Relaxed structures: Pm-3m CoAl(110) on Pnma CaSnO3(001)

4 cells of CoAl(110) on 1 of CaSnO3(001), with [001] along [100]; the film is strained by +0.9% and −1.0% in the plane and +0.1% along its normal. The learned potential PET-MAD placed the film on the substrate, for up to three pairs of terminations. DFT then relaxed up to 6 Å on each side of the interface, with the rest of the substrate held and the rest of the film rigid, and the same atoms of each slab alone.

The interface (24 Al, 14 Ca, 24 Co, 42 O and 14 Sn atoms), relaxed in r2SCAN+rVV10:
118
Lattice="5.6828 0 0 0 7.8854 0 0 0 43.2" pbc="T T F"
O 1.856 0.077 6.62
O 1.857 3.865 6.62
O 5.346 5.914 6.834
Ca 2.968 5.916 7.1
Ca 2.935 1.973 7.369
O 5.314 1.972 7.63
Sn 0.146 4.022 7.564
Sn 0.145 7.806 7.562
O 3.999 4.301 8.547
O 4.001 7.527 8.547
O 1.009 4.285 9.359
O 1.01 7.541 9.358
O 2.567 1.97 9.641
Sn 2.828 3.944 10.233
Ca 5.336 5.914 10.246
Sn 2.829 7.883 10.233
Ca 0.265 1.972 10.328
O 3.052 5.915 10.807
O 4.504 0.44 11.36
O 4.503 3.503 11.36
O 1.7 0.425 11.927
O 1.7 3.517 11.927
O 0.218 5.914 12.444
Ca 3.147 1.971 12.937
Sn 0 0 13.014
Sn 0 3.943 13.014
Ca 2.535 5.914 13.091
O 5.465 1.971 13.584
O 3.982 4.368 14.101
O 3.982 7.46 14.101
O 1.141 4.368 14.682
O 1.141 7.46 14.682
O 2.624 1.971 15.199
Ca 5.377 5.914 15.692
Sn 2.841 0 15.769
Ca 0.306 1.971 15.847
Sn 2.841 3.943 15.769
O 3.059 5.914 16.339
O 4.542 0.425 16.856
O 4.542 3.517 16.856
O 1.7 0.425 17.438
O 1.7 3.517 17.438
O 0.218 5.914 17.954
Ca 3.147 1.971 18.447
Sn 0 0 18.524
Sn 0 3.943 18.524
Ca 2.535 5.914 18.602
O 5.465 1.971 19.094
O 3.982 4.368 19.611
O 3.982 7.46 19.611
O 1.157 4.397 20.151
O 1.109 7.479 20.2
O 2.666 1.963 20.713
Ca 5.364 5.889 21.131
Sn 2.809 0.006 21.252
Sn 2.808 3.948 21.269
Ca 0.221 1.901 21.423
O 3.071 5.913 21.78
O 4.46 3.526 22.479
O 4.391 0.318 22.602
O 1.54 3.36 22.789
O 1.595 0.443 22.913
O 0.427 5.879 23.244
Ca 3.092 2.089 23.8
Ca 2.752 6.39 23.949
Sn 0.109 4.026 24.072
Sn 0.047 7.713 24.19
O 5.189 1.88 24.849
O 2.965 4.564 25.305
O 2.897 0.517 25.401
Al 4.365 1.184 26.439
Co 0.114 3.189 26.51
Al 4.346 5.152 26.531
Al 1.593 1.174 26.599
Al 1.562 5.141 26.573
Co 0.12 7.081 26.613
Co 2.937 3.176 26.708
Co 2.953 7.074 26.785
Co 0.105 1.248 28.545
Co 2.973 1.254 28.598
Al 1.533 3.206 28.573
Al 4.378 3.205 28.56
Co 0.112 5.157 28.563
Co 2.962 5.193 28.614
Al 1.522 7.149 28.611
Al 4.395 7.151 28.598
Al 1.538 1.251 30.563
Al 4.38 1.252 30.57
Co 0.115 3.216 30.562
Co 2.959 3.224 30.578
Al 1.539 5.185 30.571
Al 4.376 5.185 30.571
Co 0.115 7.159 30.574
Co 2.96 7.173 30.587
Co 0.117 1.253 32.561
Co 2.958 1.253 32.561
Al 1.537 3.224 32.57
Al 4.378 3.224 32.57
Co 0.117 5.196 32.561
Co 2.958 5.196 32.561
Al 1.537 7.167 32.57
Al 4.378 7.167 32.57
Co 0.117 3.224 34.515
Co 2.959 3.224 34.515
Co 0.117 7.167 34.515
Co 2.959 7.167 34.515
Al 1.537 1.253 34.563
Al 4.379 1.253 34.563
Al 1.537 5.196 34.563
Al 4.379 5.196 34.563
Co 0.118 1.256 36.452
Co 2.959 1.256 36.452
Co 0.118 5.198 36.452
Co 2.959 5.198 36.452
Al 1.538 3.229 36.61
Al 4.379 3.229 36.61
Al 1.538 7.172 36.61
Al 4.379 7.172 36.61

The strained slab of Pm-3m CoAl(110) alone (24 Al and 24 Co atoms), relaxed in r2SCAN+rVV10:
48
Lattice="5.6828 0 0 0 7.8854 0 0 0 24" pbc="T T F"
Al 1.527 1.239 6.922
Al 4.368 1.239 6.922
Al 1.527 5.181 6.922
Al 4.368 5.181 6.922
Co 0.106 3.21 7.1
Co 2.948 3.21 7.1
Co 0.106 7.153 7.1
Co 2.948 7.153 7.1
Co 0.106 1.238 9.029
Co 2.948 1.238 9.029
Al 1.527 3.209 9
Al 4.368 3.209 9
Co 0.106 5.181 9.029
Co 2.948 5.181 9.029
Al 1.527 7.152 9
Al 4.368 7.152 9
Al 1.527 1.238 10.994
Al 4.368 1.238 10.994
Co 0.106 3.209 11.005
Co 2.947 3.209 11.005
Al 1.527 5.181 10.994
Al 4.368 5.181 10.994
Co 0.106 7.152 11.005
Co 2.947 7.152 11.005
Co 0.106 1.238 12.986
Co 2.948 1.238 12.986
Al 1.526 3.209 12.995
Al 4.368 3.209 12.995
Co 0.106 5.181 12.986
Co 2.948 5.181 12.986
Al 1.526 7.152 12.995
Al 4.368 7.152 12.995
Co 0.107 3.209 14.941
Co 2.948 3.209 14.941
Co 0.107 7.151 14.941
Co 2.948 7.151 14.941
Al 1.527 1.238 14.988
Al 4.368 1.238 14.988
Al 1.527 5.18 14.988
Al 4.368 5.18 14.988
Co 0.107 1.24 16.877
Co 2.948 1.24 16.877
Co 0.107 5.183 16.877
Co 2.948 5.183 16.877
Al 1.527 3.213 17.035
Al 4.369 3.213 17.035
Al 1.527 7.156 17.035
Al 4.369 7.156 17.035
